Relaxed structures: ZnCdGeSe4

In ZnCdGeSe4, every Cd atom was replaced by Mg or Ca. Each began in the structure of ZnCdGeSe4, and the atoms and the lattice relaxed within its symmetry.

ZnCdGeSe4 (I-4), relaxed in LDA (GPAW):
{"group": "I-4", "cell": {"a": 5.75, "c": 10.39}, "sites": [["Cd", "2c", 0, 0.5, 0.25], ["Ge", "2a", 0, 0, 0], ["Se", "8g", 0.2315, 0.7409, 0.6095], ["Zn", "2d", 0, 0.5, 0.75]]}

MgZnGeSe4 (I-4), relaxed in r2SCAN (our DFT code):
{"group": "I-4", "cell": {"a": 5.928, "c": 10.387}, "sites": [["Ge", "2a", 0, 0, 0], ["Mg", "2c", 0, 0.5, 0.25], ["Se", "8g", 0.2345, 0.2525, 0.8849], ["Zn", "2d", 0, 0.5, 0.75]]}

MgZnGeSe4 (I-4), relaxed in PBEsol (our DFT code):
{"group": "I-4", "cell": {"a": 5.873, "c": 10.307}, "sites": [["Ge", "2a", 0, 0, 0], ["Mg", "2c", 0, 0.5, 0.25], ["Se", "8g", 0.2387, 0.2591, 0.8873], ["Zn", "2d", 0, 0.5, 0.75]]}

MgZnGeSe4 (I-4), relaxed in LDA (GPAW):
{"group": "I-4", "cell": {"a": 5.769, "c": 10.25}, "sites": [["Ge", "2a", 0, 0, 0], ["Mg", "2c", 0, 0.5, 0.25], ["Se", "8g", 0.2371, 0.7418, 0.6123], ["Zn", "2d", 0, 0.5, 0.75]]}

CaZnGeSe4 (I-4), unstable to distortion according to a learned potential, relaxed in PBEsol (our DFT code):
{"group": "I-4", "cell": {"a": 6.595, "c": 8.484}, "sites": [["Ca", "2c", 0, 0.5, 0.25], ["Ge", "2a", 0, 0, 0], ["Se", "8g", 0.2061, 0.2654, 0.8995], ["Zn", "2d", 0, 0.5, 0.75]]}

CaZnGeSe4 (I-4), unstable to distortion according to a learned potential, relaxed in LDA (GPAW):
{"group": "I-4", "cell": {"a": 6.531, "c": 8.166}, "sites": [["Ca", "2c", 0, 0.5, 0.25], ["Ge", "2a", 0, 0, 0], ["Se", "8g", 0.2087, 0.2706, 0.904], ["Zn", "2d", 0, 0.5, 0.75]]}

MgZnGeSe4 (I-4), held on the lattice of ZnCdGeSe4, relaxed in r2SCAN (our DFT code):
{"group": "I-4", "cell": {"a": 5.958, "c": 10.479}, "sites": [["Ge", "2a", 0, 0, 0], ["Mg", "2c", 0, 0.5, 0.25], ["Se", "8g", 0.2324, 0.2506, 0.884], ["Zn", "2d", 0, 0.5, 0.75]]}

MgZnGeSe4 (I-4), held on the lattice of ZnCdGeSe4, relaxed in PBEsol (our DFT code):
{"group": "I-4", "cell": {"a": 5.859, "c": 10.463}, "sites": [["Ge", "2a", 0, 0, 0], ["Mg", "2c", 0, 0.5, 0.25], ["Se", "8g", 0.2382, 0.2586, 0.8867], ["Zn", "2d", 0, 0.5, 0.75]]}

MgZnGeSe4 (I-4), held on the lattice of ZnCdGeSe4, relaxed in LDA (GPAW):
{"group": "I-4", "cell": {"a": 5.75, "c": 10.391}, "sites": [["Ge", "2a", 0, 0, 0], ["Mg", "2c", 0, 0.5, 0.25], ["Se", "8g", 0.2373, 0.7417, 0.6127], ["Zn", "2d", 0, 0.5, 0.75]]}
